Relaxed structures: I4/mmm K2MgH4(001) on Fd-3m Si(110)

4 cells of K2MgH4(001) on 3 of Si(110), with [1-10] along [001]; the film is strained by +2.2% and −3.7% in the plane and +0.5% along its normal. The learned potential PET-MAD placed the film on the substrate, for up to three pairs of terminations. DFT then relaxed up to 6 Å on each side of the interface, with the rest of the substrate held and the rest of the film rigid, and the same atoms of each slab alone.

The interface (54 H, 24 K, 12 Mg and 72 Si atoms), relaxed in r2SCAN+rVV10:
162
Lattice="0 5.431 0 -11.5209 0 0 0 0 57.6" pbc="T T F"
H -11.513 2.223 7.185
H -7.673 2.223 7.185
H -3.832 2.223 7.185
H -9.589 4.58 7.185
H -5.749 4.58 7.185
H -1.909 4.58 7.185
Si -9.593 0.02 8.401
Si -5.753 0.02 8.401
Si -1.913 0.02 8.401
Si -11.513 1.355 8.402
Si -7.672 1.355 8.402
Si -3.832 1.355 8.402
Si -11.515 2.723 10.301
Si -7.675 2.723 10.301
Si -3.834 2.723 10.301
Si -9.594 4.077 10.3
Si -5.754 4.077 10.3
Si -1.914 4.077 10.3
Si -9.599 0.004 12.215
Si -5.758 0.004 12.215
Si -1.918 0.004 12.215
Si -11.517 1.359 12.214
Si -7.677 1.359 12.214
Si -3.836 1.359 12.214
Si -7.681 2.716 14.128
Si -3.84 2.716 14.128
Si 0 2.716 14.128
Si -9.601 4.073 14.128
Si -5.76 4.073 14.128
Si -1.92 4.073 14.128
Si -9.601 0 16.048
Si -5.76 0 16.048
Si -1.92 0 16.048
Si -7.681 1.358 16.048
Si -3.84 1.358 16.048
Si 0 1.358 16.048
Si -7.681 2.716 17.969
Si -3.84 2.716 17.969
Si 0 2.716 17.969
Si -9.601 4.073 17.969
Si -5.76 4.073 17.969
Si -1.92 4.073 17.969
Si -9.601 0 19.889
Si -5.76 0 19.889
Si -1.92 0 19.889
Si -7.681 1.358 19.889
Si -3.84 1.358 19.889
Si 0 1.358 19.889
Si -7.681 2.716 21.809
Si -3.84 2.716 21.809
Si 0 2.716 21.809
Si -9.601 4.073 21.809
Si -5.76 4.073 21.809
Si -1.92 4.073 21.809
Si -9.601 0 23.729
Si -5.76 0 23.729
Si -1.92 0 23.729
Si -7.681 1.358 23.729
Si -3.84 1.358 23.729
Si 0 1.358 23.729
Si -7.678 2.692 25.671
Si -3.842 2.743 25.656
Si -0.007 2.694 25.67
Si -9.602 4.042 25.654
Si -5.766 4.093 25.67
Si -1.918 4.095 25.67
Si -5.717 0.067 27.595
Si -1.969 0.071 27.595
Si -11.478 1.288 27.594
Si -7.728 1.284 27.595
Si -3.845 1.507 27.649
Si -9.605 5.281 27.643
Si -5.643 3.765 29.141
Si -11.406 3.009 29.152
Si -7.791 2.995 29.164
Si -2.033 3.779 29.151
Si -3.836 2.476 29.864
Si -9.597 4.308 29.852
K -9.537 0.64 32.93
K -3.776 0.642 32.927
K -6.654 3.352 32.937
K -0.894 3.357 32.938
H -6.657 0.637 32.964
H -0.9 0.642 32.964
H -9.535 3.335 32.991
H -3.774 3.376 32.989
Mg -6.656 0.638 34.96
Mg -0.897 0.641 34.96
H -10.982 1.998 34.972
H -8.091 1.996 34.972
H -5.215 1.997 34.97
H -2.337 1.998 34.972
Mg -9.536 3.353 34.963
Mg -3.776 3.357 34.964
H -10.976 4.713 34.97
H -8.097 4.712 34.972
H -5.221 4.712 34.973
H -2.331 4.713 34.973
K -9.537 0.637 36.925
K -3.776 0.642 36.926
K -6.657 3.354 36.927
K -0.896 3.355 36.927
H -6.656 0.639 36.975
H -0.896 0.639 36.975
H -9.537 3.351 36.974
H -3.777 3.359 36.974
H -9.536 0.638 39.723
H -3.776 0.638 39.723
H -6.656 3.353 39.723
H -0.895 3.353 39.723
K -6.657 0.637 39.764
K -0.896 0.637 39.764
K -9.537 3.353 39.764
K -3.777 3.353 39.764
Mg -9.538 0.636 41.726
Mg -3.777 0.636 41.726
H -10.978 1.995 41.726
H -8.096 1.991 41.725
H -5.217 1.995 41.726
H -2.336 1.991 41.725
Mg -6.658 3.352 41.726
Mg -0.897 3.352 41.726
H -10.976 4.707 41.725
H -8.097 4.711 41.726
H -5.216 4.707 41.725
H -2.337 4.711 41.726
H -9.537 0.637 43.728
K -6.657 0.637 43.687
H -3.776 0.637 43.728
K -0.897 0.637 43.687
K -9.537 3.352 43.687
H -6.657 3.353 43.728
K -3.777 3.352 43.687
H -0.896 3.353 43.728
H -6.656 0.636 46.442
H -0.896 0.636 46.442
H -9.536 3.351 46.442
H -3.776 3.351 46.442
K -9.542 0.634 46.503
K -3.781 0.634 46.503
K -6.662 3.349 46.503
K -0.901 3.349 46.503
Mg -6.659 0.632 48.443
Mg -0.898 0.632 48.443
H -10.977 1.99 48.426
H -8.094 1.993 48.43
H -5.216 1.99 48.426
H -2.334 1.993 48.43
Mg -9.539 3.348 48.443
Mg -3.778 3.348 48.443
H -10.974 4.708 48.43
H -8.096 4.706 48.426
H -5.214 4.708 48.43
H -2.336 4.706 48.426
K -9.539 0.631 50.397
H -6.661 0.63 50.427
K -3.779 0.631 50.397
H -0.901 0.63 50.427
H -9.542 3.346 50.427
K -6.659 3.346 50.397
H -3.781 3.346 50.427
K -0.898 3.346 50.397

The strained slab of I4/mmm K2MgH4(001) alone (48 H, 24 K and 12 Mg atoms), relaxed in r2SCAN+rVV10:
84
Lattice="0 5.431 0 -11.5209 0 0 0 0 30.72" pbc="T T F"
H -6.657 0.629 6.633
H -0.897 0.629 6.632
H -9.536 3.345 6.633
H -3.777 3.345 6.633
K -9.536 0.629 6.672
K -3.777 0.63 6.672
K -6.656 3.345 6.675
K -0.896 3.345 6.674
Mg -6.657 0.63 8.633
Mg -0.896 0.63 8.631
H -10.977 1.988 8.635
H -8.096 1.988 8.635
H -5.216 1.988 8.635
H -2.336 1.989 8.634
Mg -9.537 3.345 8.632
Mg -3.776 3.346 8.632
H -10.977 4.703 8.635
H -8.096 4.703 8.636
H -5.216 4.704 8.635
H -2.336 4.703 8.635
K -9.539 0.63 10.588
H -6.655 0.631 10.634
K -3.776 0.631 10.587
H -0.896 0.631 10.633
H -9.537 3.346 10.634
K -6.655 3.346 10.589
H -3.775 3.346 10.634
K -0.896 3.346 10.588
H -9.536 0.63 13.353
K -6.657 0.63 13.394
H -3.775 0.63 13.353
K -0.896 0.63 13.394
K -9.537 3.345 13.394
H -6.656 3.346 13.353
K -3.776 3.345 13.394
H -0.895 3.346 13.353
Mg -9.537 0.629 15.356
Mg -3.777 0.629 15.356
H -10.977 1.988 15.356
H -8.096 1.984 15.355
H -5.217 1.988 15.356
H -2.335 1.984 15.355
Mg -6.657 3.345 15.356
Mg -0.897 3.345 15.356
H -10.976 4.699 15.355
H -8.097 4.703 15.356
H -5.215 4.699 15.355
H -2.337 4.703 15.356
K -6.657 0.629 17.317
K -0.896 0.629 17.317
K -9.537 3.345 17.317
K -3.776 3.345 17.317
H -9.537 0.63 17.358
H -3.776 0.63 17.358
H -6.656 3.345 17.358
H -0.896 3.345 17.358
K -9.541 0.627 20.133
H -6.656 0.628 20.072
K -3.781 0.627 20.133
H -0.895 0.628 20.072
H -9.536 3.344 20.072
K -6.661 3.342 20.133
H -3.776 3.344 20.072
K -0.901 3.342 20.133
Mg -6.658 0.625 22.073
Mg -0.898 0.625 22.073
H -10.976 1.983 22.056
H -8.094 1.985 22.06
H -5.216 1.983 22.056
H -2.333 1.985 22.06
Mg -9.539 3.34 22.073
Mg -3.778 3.34 22.073
H -10.974 4.701 22.06
H -8.096 4.698 22.056
H -5.214 4.701 22.06
H -2.336 4.698 22.056
K -9.539 0.624 24.027
K -3.778 0.624 24.027
K -6.659 3.339 24.027
K -0.898 3.339 24.027
H -6.661 0.623 24.057
H -0.901 0.623 24.057
H -9.541 3.338 24.057
H -3.781 3.338 24.057
